Relaxed crystal structures

Ca5Ni2Sb (I4/mcm), relaxed in r2SCAN:
{"group": "I4/mcm", "cell": {"a": 7.636, "c": 14.828}, "sites": [["Ca", "4c", 0, 0, 0], ["Ca", "16l", 0.1755, 0.6755, 0.134], ["Ni", "8h", 0.395, 0.895, 0], ["Sb", "4a", 0, 0, 0.25]]}

Lu5Ni2Sn (I4/mcm), no spin, relaxed in r2SCAN:
{"group": "I4/mcm", "cell": {"a": 7.432, "c": 13.089}, "sites": [["Lu", "4c", 0, 0, 0], ["Lu", "16l", 0.1593, 0.6593, 0.1358], ["Ni", "8h", 0.372, 0.872, 0], ["Sn", "4a", 0, 0, 0.25]]}

Er5Ni2Sb (I4/mcm), no spin, relaxed in r2SCAN:
{"group": "I4/mcm", "cell": {"a": 7.531, "c": 13.118}, "sites": [["Er", "4c", 0, 0, 0], ["Er", "16l", 0.1563, 0.6563, 0.1361], ["Ni", "8h", 0.3687, 0.8687, 0], ["Sb", "4a", 0, 0, 0.25]]}

Er5Ni2In (I4/mcm), relaxed in PBEsol:
{"group": "I4/mcm", "cell": {"a": 7.485, "c": 13.071}, "sites": [["Er", "4c", 0, 0, 0], ["Er", "16l", 0.1605, 0.6605, 0.1342], ["Ni", "8h", 0.3733, 0.8733, 0], ["In", "4a", 0, 0, 0.25]]}

Sr5Ni2Sb (I4/mcm), relaxed in r2SCAN:
{"group": "I4/mcm", "cell": {"a": 8.203, "c": 15.385}, "sites": [["Sr", "4c", 0, 0, 0], ["Sr", "16l", 0.1734, 0.6734, 0.136], ["Ni", "8h", 0.4011, 0.9011, 0], ["Sb", "4a", 0, 0, 0.25]]}

Ca5Ni2P (I4/mcm), relaxed in r2SCAN:
{"group": "I4/mcm", "cell": {"a": 7.412, "c": 14.251}, "sites": [["Ca", "4c", 0, 0, 0], ["Ca", "16l", 0.1785, 0.6785, 0.1422], ["Ni", "8h", 0.3932, 0.8932, 0], ["P", "4a", 0, 0, 0.25]]}

Ca5Ni2As (I4/mcm), relaxed in r2SCAN:
{"group": "I4/mcm", "cell": {"a": 7.484, "c": 14.381}, "sites": [["Ca", "4c", 0, 0, 0], ["Ca", "16l", 0.1774, 0.6774, 0.1401], ["Ni", "8h", 0.3938, 0.8938, 0], ["As", "4a", 0, 0, 0.25]]}

Sc5Ni2Sb (I4/mcm), relaxed in r2SCAN:
{"group": "I4/mcm", "cell": {"a": 7.128, "c": 12.485}, "sites": [["Sc", "4c", 0, 0, 0], ["Sc", "16l", 0.1556, 0.6556, 0.137], ["Ni", "8h", 0.3683, 0.8683, 0], ["Sb", "4a", 0, 0, 0.25]]}

Tm5Ni2Pd (I4/mcm), relaxed in r2SCAN:
{"group": "I4/mcm", "cell": {"a": 7.288, "c": 13.08}, "sites": [["Tm", "4c", 0, 0, 0], ["Tm", "16l", 0.1644, 0.6644, 0.1401], ["Ni", "8h", 0.3738, 0.8738, 0], ["Pd", "4a", 0, 0, 0.25]]}

Lu5Ni2Pb (I4/mcm), relaxed in r2SCAN:
{"group": "I4/mcm", "cell": {"a": 7.465, "c": 13.19}, "sites": [["Lu", "4c", 0, 0, 0], ["Lu", "16l", 0.1588, 0.6588, 0.1335], ["Ni", "8h", 0.3709, 0.8709, 0], ["Pb", "4a", 0, 0, 0.25]]}
